Relaxed structures from a DFT study of C substituting for Si at the Σ11 (113)[1-10] symmetric tilt grain boundary in fluorite NiSi2

They can include metastable forms and reference structures, such as a clean host or a free molecule. Learned potentials proposed many of the starting structures, and made any amorphous part.

A periodic cell (1 C, 32 Ni and 63 Si atoms), relaxed in r2SCAN:
96
Lattice="10.7722 0 0 0 10.7722 0 0 0 10.7722" pbc="T T T"
Ni 5.388 0.006 0.004
Ni 2.686 2.695 -0.001
Ni 8.072 2.691 0.002
Ni 10.767 5.384 0.002
Ni 2.692 8.084 0.002
Si 1.344 1.348 1.346
Si 4.074 1.348 1.348
C 6.727 1.339 1.341
Si 9.386 1.349 1.345
Si 1.344 4.04 1.347
Si 4.05 4.028 1.344
Si 6.73 4.005 1.346
Si 9.41 4.027 1.348
Si 1.343 6.733 1.346
Si 4.038 6.735 1.346
Si 6.73 6.733 1.346
Si 9.421 6.734 1.346
Si 1.343 9.43 1.347
Si 4.049 9.44 1.348
Si 9.41 9.439 1.344
Si 6.73 9.465 1.346
Ni 2.685 0.001 2.694
Ni 8.072 0.006 2.687
Ni 0.002 2.695 2.694
Ni 5.387 2.69 2.69
Ni 2.694 5.384 2.691
Ni 8.077 5.392 2.693
Ni 5.383 8.076 2.694
Ni 10.766 8.083 2.69
Si 1.344 1.349 4.038
Si 4.049 1.345 4.027
Si 6.73 1.348 4.003
Si 9.41 1.349 4.026
Si 1.347 4.039 4.038
Si 4.049 4.031 4.029
Si 6.732 4.027 4.027
Si 9.421 4.039 4.038
Si 1.343 6.734 4.037
Si 4.038 6.73 4.038
Si 6.73 6.734 4.038
Si 9.422 6.735 4.037
Si 1.341 9.427 4.037
Si 4.038 9.43 4.038
Si 6.728 9.439 4.026
Si 9.411 9.439 4.027
Ni 5.382 0.001 5.391
Ni 10.766 0.003 5.382
Ni 2.693 2.692 5.384
Ni 8.078 2.694 5.391
Ni 5.386 5.385 5.384
Ni 10.769 5.386 5.385
Ni 2.69 8.08 5.385
Ni 8.074 8.082 5.382
Si 1.343 1.347 6.731
Si 4.039 1.348 6.733
Si 6.73 1.347 6.732
Si 9.422 1.349 6.732
Si 1.345 4.039 6.733
Si 4.038 4.04 6.729
Si 6.73 4.039 6.732
Si 9.422 4.039 6.735
Si 1.343 6.732 6.732
Si 4.039 6.735 6.733
Si 6.73 6.733 6.732
Si 9.421 6.734 6.732
Si 1.343 9.429 6.732
Si 4.037 9.427 6.734
Si 6.731 9.429 6.732
Si 9.421 9.426 6.728
Ni 2.692 0.003 8.08
Ni 8.078 0 8.073
Ni 5.382 2.695 8.074
Ni 10.768 2.692 8.081
Ni 2.691 5.387 8.08
Ni 8.075 5.384 8.081
Ni 5.385 8.084 8.081
Ni 10.769 8.08 8.079
Si 1.344 1.349 9.427
Si 4.048 1.349 9.437
Si 9.41 1.345 9.436
Si 1.341 4.039 9.426
Si 4.039 4.04 9.428
Si 6.727 4.029 9.438
Si 9.412 4.03 9.437
Si 1.344 6.735 9.428
Si 4.038 6.737 9.427
Si 6.73 6.735 9.426
Si 9.421 6.73 9.426
Si 1.345 9.427 9.426
Si 4.048 9.44 9.437
Si 6.731 9.439 9.437
Si 9.422 9.429 9.427
Si 6.731 1.348 9.462
Ni 0.002 0.002 10.771
Ni 5.382 5.394 10.771
Ni 8.076 8.075 10.77

A periodic cell (1 C, 42 Ni and 83 Si atoms), relaxed in r2SCAN with the first 21 atoms held:
126
Lattice="5.7128 -6.3158 0 5.7128 6.3158 0 0 0 23.3645" pbc="T T T"
Si 3.197 -3.366 0
Si 7.006 -3.366 0
Si 5.135 -1.866 0
Si 8.944 -1.866 0
Ni 1.745 0.496 0
Ni 5.553 0.496 0
Ni 9.362 0.496 0
Si 5.102 2.95 0
Si 7.039 4.45 0
Si 3.672 -0.09 1.33
Si 7.48 -0.09 1.33
Si 11.289 -0.09 1.33
Ni 3.865 -2.356 1.942
Ni 7.674 -2.356 1.942
Ni 5.769 3.96 1.942
Ni 3.865 -2.356 21.422
Ni 7.674 -2.356 21.422
Ni 5.769 3.96 21.422
Si 3.672 -0.09 22.034
Si 7.48 -0.09 22.034
Si 11.289 -0.09 22.034
Si 1.862 1.623 2.094
Si 5.672 1.622 2.097
Si 9.479 1.622 2.096
Si 5.74 -2.881 3.072
Si 3.836 3.431 3.067
Si 7.646 3.432 3.07
Ni 5.691 -5.234 3.361
Ni 3.786 1.078 3.355
Ni 7.596 1.08 3.366
Si 3.809 -1.195 3.876
Si 7.614 -1.191 3.875
Si 5.714 5.125 3.871
Si 1.891 0.528 4.583
Si 5.694 0.526 4.588
Si 9.508 0.531 4.588
Ni 1.91 -1.726 5.156
Ni 5.714 -1.722 5.165
Ni 9.526 -1.726 5.15
Si 5.7 -4.032 5.37
Si 3.792 2.279 5.363
Si 7.603 2.28 5.377
Si 7.617 -2.3 6.337
Si 5.716 4.01 6.334
Si 3.816 -2.292 6.363
Ni 1.893 1.707 6.559
Ni 5.689 1.699 6.561
Ni 9.515 1.72 6.566
Si 1.918 -0.551 7.136
Si 9.519 -0.535 7.117
Si 5.706 -0.564 7.176
Si 5.705 -5.138 7.839
Si 3.793 1.167 7.849
Si 7.611 1.162 7.825
Ni 7.624 -1.11 8.333
Ni 5.709 5.22 8.329
Ni 3.816 -1.102 8.376
Si 7.576 -3.432 8.646
Si 5.671 2.867 8.639
Si 3.824 -3.452 8.7
Si 1.914 -1.67 9.584
Si 9.517 -1.633 9.573
Si 5.74 -1.676 9.746
Ni 7.551 2.32 9.731
Ni 5.743 -4.034 9.821
Ni 3.744 2.327 9.767
Si 0.078 0.001 10.359
Si 3.847 0.103 10.447
Si 7.679 0.058 10.372
Si 4.37 -4.407 11.684
Si 6.98 -4.423 11.682
Ni 1.941 -0.687 11.685
Ni 9.628 -0.512 11.685
Ni 5.764 -0.323 11.685
Si 6.24 1.924 11.683
C 3.089 1.986 11.678
Si 8.193 3.325 11.683
Si 4.351 3.423 11.682
Si 3.848 0.091 12.93
Si 0.077 0 13.009
Si 7.678 0.057 12.998
Ni 5.744 -4.036 13.545
Si 5.741 -1.681 13.623
Ni 3.743 2.317 13.595
Ni 7.551 2.318 13.635
Si 1.915 -1.674 13.783
Si 9.517 -1.64 13.793
Si 3.825 -3.457 14.667
Si 7.578 -3.434 14.72
Si 5.669 2.863 14.727
Ni 3.817 -1.111 14.994
Ni 7.624 -1.114 15.033
Ni 5.708 5.213 15.036
Si 5.705 -5.144 15.527
Si 3.794 1.16 15.515
Si 7.61 1.157 15.54
Si 1.918 -0.556 16.231
Si 5.707 -0.567 16.19
Si 9.518 -0.539 16.248
Ni 1.893 1.703 16.805
Ni 5.687 1.694 16.803
Ni 9.514 1.715 16.8
Si 3.816 -2.298 17.006
Si 7.619 -2.304 17.029
Si 5.717 4.006 17.032
Si 5.7 -4.033 17.993
Si 3.792 2.276 18.001
Si 7.602 2.278 17.987
Ni 1.912 -1.729 18.21
Ni 5.716 -1.723 18.201
Ni 9.528 -1.728 18.215
Si 1.892 0.523 18.782
Si 5.695 0.524 18.777
Si 9.509 0.528 18.778
Si 3.81 -1.194 19.488
Si 7.614 -1.192 19.489
Si 5.715 5.125 19.493
Ni 5.692 -5.234 20.004
Ni 3.786 1.078 20.01
Ni 7.596 1.08 20
Si 5.74 -2.882 20.292
Si 3.837 3.429 20.298
Si 7.646 3.43 20.294
Si 1.862 1.623 21.269
Si 5.671 1.623 21.267
Si 9.478 1.623 21.267

A periodic cell (1 C, 42 Ni and 83 Si atoms), relaxed in r2SCAN with the first 21 atoms held:
126
Lattice="5.7128 -6.3158 0 5.7128 6.3158 0 0 0 23.3645" pbc="T T T"
Si 3.197 -3.366 0
Si 7.006 -3.366 0
Si 5.135 -1.866 0
Si 8.944 -1.866 0
Ni 1.745 0.496 0
Ni 5.553 0.496 0
Ni 9.362 0.496 0
Si 5.102 2.95 0
Si 7.039 4.45 0
Si 3.672 -0.09 1.33
Si 7.48 -0.09 1.33
Si 11.289 -0.09 1.33
Ni 3.865 -2.356 1.942
Ni 7.674 -2.356 1.942
Ni 5.769 3.96 1.942
Ni 3.865 -2.356 21.422
Ni 7.674 -2.356 21.422
Ni 5.769 3.96 21.422
Si 3.672 -0.09 22.034
Si 7.48 -0.09 22.034
Si 11.289 -0.09 22.034
Si 1.851 1.625 2.089
Si 5.665 1.625 2.094
Si 9.473 1.624 2.098
Si 5.742 -2.878 3.067
Si 3.833 3.441 3.065
Si 7.642 3.428 3.062
Ni 3.768 1.092 3.341
Ni 5.685 -5.221 3.36
Ni 7.586 1.076 3.36
Si 3.792 -1.18 3.86
Si 7.608 -1.2 3.89
Si 5.701 5.137 3.858
Si 1.88 0.535 4.577
Si 5.676 0.537 4.565
Si 9.5 0.538 4.579
Ni 1.889 -1.725 5.124
Ni 5.693 -1.712 5.123
Ni 9.527 -1.71 5.129
Si 5.703 -4.016 5.387
Si 3.765 2.298 5.359
Si 7.584 2.285 5.368
Si 3.795 -2.297 6.314
Si 5.699 4.022 6.327
Si 7.613 -2.299 6.373
Ni 1.887 1.711 6.548
Ni 5.668 1.71 6.533
Ni 9.488 1.72 6.55
Si 1.888 -0.54 7.099
Si 5.71 -0.548 7.102
Si 9.512 -0.526 7.105
Si 5.72 -5.105 7.81
Si 3.757 1.164 7.792
Si 7.569 1.208 7.796
Ni 3.787 -1.118 8.291
Ni 7.614 -1.025 8.332
Ni 5.713 5.231 8.311
Si 3.796 -3.454 8.648
Si 5.523 2.878 8.634
Si 5.687 -1.57 9.515
Si 9.528 -1.545 9.538
Si 1.912 -1.626 9.572
Ni 3.457 2.425 9.623
Ni 7.449 2.38 9.706
Ni 5.729 -3.952 9.766
Si 0.097 0.066 10.313
Si 3.809 0.104 10.284
Si 7.686 0.135 10.336
C 7.898 -3.547 11.121
Si 4.408 -4.439 11.638
Si 6.305 -2.726 11.579
Ni 5.783 -0.424 11.642
Si 6.05 1.935 11.641
Si 3.941 3.422 11.641
Ni 2.024 -0.629 11.712
Ni 9.615 -0.462 11.668
Si 8.167 3.289 11.657
Si 2.011 1.548 12.477
Si 0.061 0.002 12.962
Si 3.933 0.063 12.983
Si 7.69 0.111 12.973
Ni 5.765 -3.979 13.526
Ni 7.497 2.323 13.602
Si 5.756 -1.609 13.745
Ni 3.789 2.324 13.712
Si 1.924 -1.699 13.785
Si 9.53 -1.631 13.782
Si 3.794 -3.476 14.663
Si 7.607 -3.42 14.772
Si 5.695 2.894 14.776
Ni 3.838 -1.13 15.006
Ni 7.622 -1.098 15.015
Ni 5.722 5.255 15.015
Si 5.702 -5.122 15.527
Si 7.6 1.173 15.536
Si 3.835 1.131 15.597
Si 1.921 -0.552 16.233
Si 9.523 -0.534 16.241
Si 5.724 -0.545 16.256
Ni 1.895 1.71 16.8
Ni 5.714 1.71 16.847
Ni 9.511 1.719 16.783
Si 3.821 -2.302 17.018
Si 7.627 -2.287 17.046
Si 5.725 4.032 17.033
Si 5.697 -4.037 17.996
Si 3.797 2.283 18.014
Si 7.62 2.286 18.007
Ni 1.918 -1.718 18.211
Ni 5.723 -1.728 18.219
Ni 9.531 -1.717 18.21
Si 1.892 0.531 18.787
Si 5.705 0.524 18.807
Si 9.511 0.537 18.775
Si 3.811 -1.19 19.497
Si 7.622 -1.187 19.503
Si 5.717 5.128 19.499
Ni 5.691 -5.232 20.002
Ni 3.785 1.081 20.013
Ni 7.608 1.083 20.011
Si 5.741 -2.883 20.302
Si 3.837 3.437 20.298
Si 7.648 3.437 20.297
Si 1.859 1.622 21.273
Si 5.674 1.624 21.273
Si 9.484 1.624 21.276

A periodic cell (1 C, 42 Ni and 83 Si atoms), relaxed in r2SCAN with the first 21 atoms held:
126
Lattice="5.7128 -6.3158 0 5.7128 6.3158 0 0 0 23.3645" pbc="T T T"
Si 3.197 -3.366 0
Si 7.006 -3.366 0
Si 5.135 -1.866 0
Si 8.944 -1.866 0
Ni 1.745 0.496 0
Ni 5.553 0.496 0
Ni 9.362 0.496 0
Si 5.102 2.95 0
Si 7.039 4.45 0
Si 3.672 -0.09 1.33
Si 7.48 -0.09 1.33
Si 11.289 -0.09 1.33
Ni 3.865 -2.356 1.942
Ni 7.674 -2.356 1.942
Ni 5.769 3.96 1.942
Ni 3.865 -2.356 21.422
Ni 7.674 -2.356 21.422
Ni 5.769 3.96 21.422
Si 3.672 -0.09 22.034
Si 7.48 -0.09 22.034
Si 11.289 -0.09 22.034
Si 1.847 1.626 2.088
Si 5.663 1.625 2.09
Si 9.464 1.625 2.086
Si 5.731 -2.881 3.053
Si 3.832 3.44 3.059
Si 7.638 3.44 3.071
Ni 5.664 -5.234 3.337
Ni 3.768 1.088 3.337
Ni 7.582 1.091 3.356
Si 3.774 -1.182 3.864
Si 7.592 -1.175 3.853
Si 5.69 5.13 3.864
Si 1.861 0.525 4.544
Si 9.487 0.547 4.578
Si 5.672 0.552 4.566
Ni 5.678 -1.699 5.118
Ni 9.5 -1.709 5.133
Ni 1.874 -1.716 5.16
Si 5.649 -4.015 5.332
Si 3.749 2.292 5.339
Si 7.57 2.296 5.362
Si 3.792 -2.274 6.342
Si 7.576 -2.282 6.275
Si 5.672 4.048 6.358
Ni 1.823 1.697 6.486
Ni 5.648 1.744 6.534
Ni 9.48 1.747 6.549
Si 1.85 -0.547 7.143
Si 5.657 -0.514 7.099
Si 9.481 -0.506 7.093
Si 5.658 -5.126 7.845
Si 3.737 1.173 7.768
Si 7.56 1.213 7.788
Ni 3.784 -1.078 8.341
Ni 7.558 -1.053 8.27
Ni 5.622 5.24 8.38
Si 7.52 -3.408 8.493
Si 5.613 2.889 8.65
Si 3.813 -3.431 8.68
Si 1.888 -1.643 9.581
Si 5.701 -1.595 9.619
Si 9.388 -1.598 9.589
Ni 3.627 2.33 9.636
Ni 7.538 2.377 9.699
Ni 5.768 -3.955 9.796
Si 7.695 0.162 10.287
Si 0.124 0.036 10.424
Si 3.842 0.107 10.453
C 8.75 -2.519 11.145
Si 6.825 -2.802 11.548
Si 4.522 -4.472 11.684
Ni 2.032 -0.743 11.693
Ni 5.89 -0.486 11.662
Ni 9.534 -0.493 11.701
Si 6.386 1.829 11.671
Si 8.312 3.302 11.665
Si 4.165 2.481 11.791
Si 0.155 0.005 12.951
Si 3.877 0.105 12.97
Si 7.729 0.08 13.042
Ni 5.886 -3.949 13.472
Ni 7.619 2.324 13.636
Si 5.8 -1.621 13.693
Si 1.969 -1.678 13.791
Si 9.603 -1.679 13.806
Ni 3.842 2.298 13.886
Si 3.913 -3.463 14.64
Si 7.645 -3.414 14.787
Si 5.779 2.901 14.787
Ni 3.882 -1.139 15.027
Ni 5.787 5.263 15.048
Ni 7.644 -1.089 15.063
Si 5.785 -5.105 15.481
Si 7.651 1.171 15.559
Si 3.841 1.098 15.691
Si 9.572 -0.546 16.224
Si 1.965 -0.546 16.25
Si 5.756 -0.542 16.259
Ni 9.574 1.711 16.775
Ni 1.907 1.709 16.873
Ni 5.761 1.718 16.872
Si 3.858 -2.313 17.021
Si 5.759 4.036 17.045
Si 7.648 -2.293 17.059
Si 5.721 -4.031 18.016
Si 3.83 2.292 18.026
Si 7.674 2.287 18.003
Ni 1.953 -1.723 18.225
Ni 5.74 -1.72 18.237
Ni 9.558 -1.713 18.217
Si 1.905 0.522 18.818
Si 5.727 0.526 18.817
Si 9.539 0.536 18.77
Si 3.832 -1.183 19.502
Si 7.644 -1.184 19.5
Si 5.739 5.128 19.498
Ni 5.7 -5.236 20.023
Ni 3.805 1.086 20.025
Ni 7.632 1.084 20.01
Si 5.745 -2.887 20.308
Si 3.844 3.442 20.302
Si 7.658 3.433 20.303
Si 1.872 1.626 21.275
Si 5.693 1.626 21.273
Si 9.494 1.627 21.279

A periodic cell (42 Ni and 84 Si atoms), relaxed in r2SCAN with the first 21 atoms held:
126
Lattice="5.7128 -6.3158 0 5.7128 6.3158 0 0 0 23.3645" pbc="T T T"
Si 3.197 -3.366 0
Si 7.006 -3.366 0
Si 5.135 -1.866 0
Si 8.944 -1.866 0
Ni 1.745 0.496 0
Ni 5.553 0.496 0
Ni 9.362 0.496 0
Si 5.102 2.95 0
Si 7.039 4.45 0
Si 3.672 -0.09 1.33
Si 7.48 -0.09 1.33
Si 11.289 -0.09 1.33
Ni 3.865 -2.356 1.942
Ni 7.674 -2.356 1.942
Ni 5.769 3.96 1.942
Ni 3.865 -2.356 21.422
Ni 7.674 -2.356 21.422
Ni 5.769 3.96 21.422
Si 3.672 -0.09 22.034
Si 7.48 -0.09 22.034
Si 11.289 -0.09 22.034
Si 1.865 1.625 2.088
Si 5.674 1.624 2.09
Si 9.481 1.625 2.089
Si 5.741 -2.879 3.057
Si 3.838 3.437 3.061
Si 7.645 3.436 3.061
Ni 5.693 -5.233 3.346
Ni 3.789 1.084 3.35
Ni 7.598 1.085 3.355
Si 3.806 -1.186 3.862
Si 7.617 -1.184 3.86
Si 5.713 5.129 3.862
Si 1.89 0.528 4.565
Si 5.697 0.541 4.574
Si 9.511 0.537 4.569
Ni 1.905 -1.724 5.144
Ni 5.715 -1.712 5.133
Ni 9.527 -1.716 5.14
Si 5.701 -4.023 5.344
Si 3.795 2.291 5.35
Si 7.603 2.289 5.356
Si 3.817 -2.286 6.323
Si 7.618 -2.293 6.311
Si 5.713 4.033 6.339
Ni 1.887 1.714 6.524
Ni 9.518 1.728 6.536
Ni 5.692 1.729 6.552
Si 1.906 -0.532 7.104
Si 5.713 -0.529 7.103
Si 9.523 -0.525 7.101
Si 5.711 -5.112 7.83
Si 3.783 1.195 7.822
Si 7.614 1.176 7.786
Ni 3.813 -1.087 8.318
Ni 7.619 -1.095 8.307
Ni 5.717 5.261 8.323
Si 3.832 -3.445 8.632
Si 7.579 -3.436 8.595
Si 5.688 2.892 8.654
Si 1.881 -1.697 9.553
Si 5.715 -1.605 9.606
Si 9.575 -1.596 9.587
Ni 7.612 2.336 9.693
Ni 3.741 2.406 9.73
Ni 5.726 -3.962 9.787
Si 3.721 -0.005 10.333
Si 7.724 0.059 10.285
Si 0.131 0.042 10.4
Si 4.48 -4.485 11.684
Si 2.663 -2.942 11.682
Si 6.415 -2.85 11.682
Si 8.768 -2.718 11.682
Ni 1.981 -0.752 11.683
Ni 5.782 -0.523 11.682
Ni 9.542 -0.462 11.682
Si 4.546 1.746 11.681
Si 6.716 1.736 11.683
Si 0.13 0.041 12.966
Si 3.716 -0.003 13.035
Si 7.724 0.058 13.081
Ni 5.726 -3.965 13.579
Ni 3.74 2.402 13.633
Ni 7.611 2.333 13.673
Si 1.881 -1.701 13.812
Si 5.715 -1.608 13.758
Si 9.575 -1.599 13.776
Si 3.832 -3.447 14.733
Si 5.687 2.891 14.71
Si 7.579 -3.438 14.769
Ni 3.813 -1.091 15.046
Ni 5.715 5.258 15.039
Ni 7.62 -1.099 15.057
Si 5.712 -5.115 15.535
Si 3.782 1.191 15.542
Si 7.614 1.171 15.579
Si 1.905 -0.534 16.259
Si 5.713 -0.531 16.261
Si 9.523 -0.526 16.264
Ni 1.887 1.71 16.841
Ni 5.69 1.727 16.812
Ni 9.518 1.726 16.828
Si 3.817 -2.289 17.042
Si 5.713 4.031 17.025
Si 7.619 -2.297 17.053
Si 5.701 -4.025 18.02
Si 3.794 2.29 18.014
Si 7.601 2.288 18.007
Ni 1.905 -1.724 18.22
Ni 5.717 -1.714 18.23
Ni 9.527 -1.717 18.225
Si 1.889 0.527 18.801
Si 5.697 0.539 18.79
Si 9.511 0.535 18.796
Si 3.805 -1.185 19.501
Si 7.617 -1.183 19.503
Si 5.712 5.13 19.501
Ni 5.693 -5.232 20.019
Ni 3.788 1.084 20.015
Ni 7.596 1.085 20.01
Si 5.742 -2.88 20.307
Si 3.837 3.435 20.303
Si 7.645 3.435 20.302
Si 1.864 1.626 21.274
Si 5.672 1.625 21.273
Si 9.478 1.625 21.273

A periodic cell (1 C, 42 Ni and 83 Si atoms), relaxed in r2SCAN with the first 21 atoms held:
126
Lattice="5.7128 -6.3158 0 5.7128 6.3158 0 0 0 23.3645" pbc="T T T"
Si 3.197 -3.366 0
Si 7.006 -3.366 0
Si 5.135 -1.866 0
Si 8.944 -1.866 0
Ni 1.745 0.496 0
Ni 5.553 0.496 0
Ni 9.362 0.496 0
Si 5.102 2.95 0
Si 7.039 4.45 0
Si 3.672 -0.09 1.33
Si 7.48 -0.09 1.33
Si 11.289 -0.09 1.33
Ni 3.865 -2.356 1.942
Ni 7.674 -2.356 1.942
Ni 5.769 3.96 1.942
Ni 3.865 -2.356 21.422
Ni 7.674 -2.356 21.422
Ni 5.769 3.96 21.422
Si 3.672 -0.09 22.034
Si 7.48 -0.09 22.034
Si 11.289 -0.09 22.034
Si 1.844 1.628 2.09
Si 5.659 1.629 2.093
Si 9.465 1.626 2.095
Si 5.737 -2.874 3.062
Si 7.643 3.438 3.053
Si 3.831 3.456 3.071
Ni 5.665 -5.224 3.349
Ni 3.766 1.102 3.346
Ni 7.579 1.089 3.349
Si 3.799 -1.166 3.844
Si 7.603 -1.179 3.869
Si 5.689 5.141 3.863
Si 5.678 0.546 4.567
Si 9.482 0.547 4.6
Si 1.865 0.56 4.568
Ni 1.902 -1.699 5.1
Ni 5.695 -1.707 5.124
Ni 9.503 -1.687 5.142
Si 7.578 2.31 5.348
Si 5.653 -4.016 5.353
Si 3.759 2.325 5.352
Si 3.789 -2.269 6.296
Si 5.696 4.052 6.312
Si 7.602 -2.24 6.364
Ni 5.668 1.747 6.509
Ni 1.846 1.768 6.524
Ni 9.461 1.727 6.562
Si 1.898 -0.492 7.056
Si 5.705 -0.504 7.093
Si 9.488 -0.575 7.231
Si 5.678 -5.146 7.794
Si 3.765 1.224 7.774
Si 7.529 1.214 7.829
Ni 3.806 -1.031 8.277
Ni 5.777 5.244 8.263
Ni 7.526 -1.068 8.362
Si 3.703 -3.338 8.567
Si 5.55 2.947 8.63
Si 7.485 -3.44 8.685
Si 1.919 -1.542 9.513
Si 5.664 -1.701 9.575
Ni 3.663 2.265 9.725
Ni 7.491 2.487 9.703
Ni 5.458 -4.064 9.756
Si 8.062 0.232 10.207
Si 3.938 0.073 10.349
Si 5.714 6.249 10.337
C 9.802 0.897 10.687
Si 6.311 1.774 11.613
Si 4.445 3.325 11.592
Si 8.035 3.575 11.626
Si 6.247 -2.95 11.661
Ni 5.872 -0.552 11.677
Ni 1.997 -0.42 11.671
Si 2.456 1.921 11.671
Ni 9.734 -0.731 11.888
Si 4.115 -4.152 12.044
Si 7.742 0.016 13.004
Si 3.939 0.05 12.992
Si 0.141 0.079 13.06
Ni 7.683 2.311 13.54
Ni 3.796 2.28 13.618
Ni 5.665 -3.97 13.664
Si 1.949 -1.616 13.781
Si 5.779 -1.626 13.776
Si 9.574 -1.748 13.851
Si 7.632 -3.459 14.73
Si 5.745 2.834 14.699
Si 3.801 -3.448 14.789
Ni 3.842 -1.124 15.04
Ni 7.645 -1.114 15.064
Ni 5.779 5.179 15.065
Si 3.827 1.146 15.546
Si 7.643 1.158 15.512
Si 5.738 -5.173 15.561
Si 9.561 -0.573 16.245
Si 1.948 -0.554 16.276
Si 5.737 -0.561 16.256
Ni 1.914 1.702 16.825
Ni 5.736 1.696 16.801
Ni 9.529 1.685 16.82
Si 5.746 3.992 17.048
Si 3.834 -2.314 17.055
Si 7.637 -2.312 17.051
Si 5.719 -4.042 18.009
Si 3.824 2.276 17.995
Si 7.624 2.268 18.009
Ni 1.934 -1.739 18.237
Ni 5.729 -1.736 18.232
Ni 9.547 -1.736 18.225
Si 1.903 0.518 18.796
Si 5.715 0.52 18.784
Si 9.518 0.515 18.795
Si 3.824 -1.189 19.508
Si 7.631 -1.198 19.497
Si 5.727 5.12 19.498
Ni 5.701 -5.241 20.011
Ni 3.802 1.082 20.005
Ni 7.603 1.073 20.014
Si 5.745 -2.892 20.308
Si 3.841 3.428 20.304
Si 7.651 3.422 20.309
Si 1.871 1.624 21.27
Si 5.678 1.625 21.273
Si 9.486 1.624 21.273

A periodic cell (1 C, 42 Ni and 83 Si atoms), relaxed in r2SCAN with the first 21 atoms held:
126
Lattice="5.7128 -6.3158 0 5.7128 6.3158 0 0 0 23.3645" pbc="T T T"
Si 3.197 -3.366 0
Si 7.006 -3.366 0
Si 5.135 -1.866 0
Si 8.944 -1.866 0
Ni 1.745 0.496 0
Ni 5.553 0.496 0
Ni 9.362 0.496 0
Si 5.102 2.95 0
Si 7.039 4.45 0
Si 3.672 -0.09 1.33
Si 7.48 -0.09 1.33
Si 11.289 -0.09 1.33
Ni 3.865 -2.356 1.942
Ni 7.674 -2.356 1.942
Ni 5.769 3.96 1.942
Ni 3.865 -2.356 21.422
Ni 7.674 -2.356 21.422
Ni 5.769 3.96 21.422
Si 3.672 -0.09 22.034
Si 7.48 -0.09 22.034
Si 11.289 -0.09 22.034
Si 1.865 1.626 2.097
Si 5.679 1.628 2.088
Si 9.487 1.628 2.086
Si 3.838 3.425 3.043
Si 7.654 3.423 3.034
Si 5.745 -2.896 3.053
Ni 3.798 1.079 3.342
Ni 7.609 1.08 3.341
Ni 5.691 -5.238 3.35
Si 3.831 -1.188 3.847
Si 7.625 -1.188 3.843
Si 5.722 5.127 3.854
Si 5.714 0.505 4.541
Si 1.897 0.52 4.569
Si 9.514 0.525 4.567
Ni 1.941 -1.725 5.079
Ni 5.743 -1.744 5.11
Ni 9.521 -1.728 5.106
Si 3.814 2.283 5.332
Si 7.631 2.291 5.332
Si 5.703 -4.051 5.363
Si 5.75 3.985 6.227
Si 3.824 -2.31 6.283
Si 7.638 -2.28 6.308
Ni 1.91 1.719 6.51
Ni 5.733 1.685 6.489
Ni 9.506 1.703 6.546
Si 1.958 -0.593 7.13
Si 5.77 -0.567 7.085
Si 9.546 -0.539 7.078
Si 3.821 1.063 7.692
Si 5.72 -5.196 7.826
Si 7.61 1.184 7.818
Ni 5.737 5.165 8.14
Ni 3.916 -1.145 8.253
Ni 7.656 -1.073 8.364
Si 7.59 -3.455 8.55
Si 3.731 -3.418 8.601
Si 5.703 2.825 8.564
Si 9.576 -1.843 9.319
Si 5.727 -1.567 9.611
Ni 3.709 2.149 9.594
Ni 5.707 -3.871 9.664
Ni 7.553 2.302 9.783
Si 6.324 4.919 10.316
Si 3.798 -0.072 10.357
Si 7.662 0.058 10.419
Si 1.942 1.744 11.004
Si 9.616 1.871 10.998
C 4.611 4.627 11.007
Si 8.034 3.584 11.639
Si 5.827 -2.953 11.716
Ni 5.752 -0.542 11.741
Si 6.227 1.769 11.666
Si 4.214 2.953 11.68
Ni 2.01 -0.438 11.795
Ni 9.45 -0.222 11.931
Si 5.755 -6.083 13.011
Si 7.59 0.145 13.124
Si 3.846 0.197 13.069
Ni 7.522 2.453 13.609
Ni 5.692 -3.851 13.75
Si 1.874 -1.528 13.838
Si 5.666 -1.547 13.847
Ni 3.726 2.45 13.763
Si 9.464 -1.543 13.865
Si 3.738 -3.366 14.759
Si 7.564 -3.329 14.834
Si 5.661 2.969 14.778
Ni 3.768 -1.033 15.111
Ni 7.533 -0.995 15.144
Ni 5.69 5.285 15.097
Si 5.673 -5.094 15.591
Si 3.752 1.225 15.617
Si 7.56 1.271 15.562
Si 1.865 -0.478 16.302
Si 5.65 -0.475 16.327
Si 9.483 -0.491 16.275
Ni 9.466 1.762 16.843
Ni 1.851 1.772 16.887
Ni 5.668 1.781 16.858
Si 3.785 -2.253 17.076
Si 7.578 -2.234 17.102
Si 5.689 4.081 17.076
Si 5.653 -3.988 18.038
Si 3.765 2.335 18.041
Si 7.575 2.33 18.035
Ni 1.884 -1.681 18.262
Ni 5.677 -1.683 18.282
Ni 9.497 -1.673 18.254
Si 1.869 0.564 18.828
Si 5.677 0.569 18.814
Si 9.482 0.571 18.807
Si 3.778 -1.155 19.528
Si 7.592 -1.157 19.526
Si 5.686 5.156 19.52
Ni 5.667 -5.213 20.033
Ni 3.773 1.109 20.034
Ni 7.577 1.107 20.03
Si 5.736 -2.869 20.323
Si 3.835 3.457 20.314
Si 7.644 3.451 20.318
Si 1.848 1.632 21.284
Si 5.66 1.632 21.286
Si 9.465 1.633 21.283
